Relaxed surfaces of FeIr5 (C2/m)

Miller indices refer to the conventional cell with roughly a = 4.7 Å, b = 8.1 Å, c = 4.7 Å, beta = 109.5°. A slab's termination, or an adsorbate's site, needn't be the most stable one. Unless it was free, the lattice is the bulk crystal's, which may come from another functional.

A (001) slab (4 Fe and 20 Ir atoms), relaxed in RPBE with the first 12 atoms held:
24
Lattice="4.7255 0 0 0 8.1664 0 0 0 20.9953" pbc="T T F"
Ir 1.579 0 5.984
Ir 3.921 1.347 5.971
Ir 1.558 2.736 5.971
Ir 3.942 4.083 5.984
Ir 1.558 5.43 5.971
Ir 3.921 6.819 5.971
Fe 3.154 0 8.135
Ir 0.791 1.36 8.135
Ir 3.154 2.724 8.135
Fe 0.791 4.083 8.135
Ir 3.154 5.443 8.135
Ir 0.791 6.807 8.135
Ir 0.013 0 10.346
Ir 2.352 1.345 10.346
Ir 4.715 2.738 10.346
Ir 2.375 4.083 10.346
Ir 4.715 5.429 10.346
Ir 2.352 6.821 10.346
Ir 3.903 1.363 12.536
Ir 1.54 2.72 12.536
Ir 1.54 5.446 12.536
Ir 3.903 6.803 12.536
Fe 1.547 0 12.58
Fe 3.91 4.083 12.58

A (001) slab (4 Fe and 20 Ir atoms), relaxed in RPBE with the first 12 atoms held:
24
Lattice="4.7255 0 0 0 8.1664 0 0 0 20.9953" pbc="T T F"
Fe 1.553 0 5.907
Ir 3.912 1.365 5.946
Ir 1.549 2.718 5.946
Fe 3.916 4.083 5.907
Ir 1.549 5.448 5.946
Ir 3.912 6.802 5.946
Ir 0.006 0 8.135
Ir 2.369 1.346 8.135
Ir 0.006 2.737 8.135
Ir 2.369 4.083 8.135
Ir 0.006 5.429 8.135
Ir 2.369 6.82 8.135
Fe 3.168 0 10.346
Ir 0.8 1.357 10.344
Ir 3.162 2.726 10.344
Fe 0.806 4.083 10.346
Ir 3.162 5.44 10.344
Ir 0.8 6.809 10.344
Ir 1.587 0 12.496
Ir 3.93 1.347 12.512
Ir 1.567 2.736 12.512
Ir 3.949 4.083 12.496
Ir 1.567 5.43 12.512
Ir 3.93 6.819 12.512
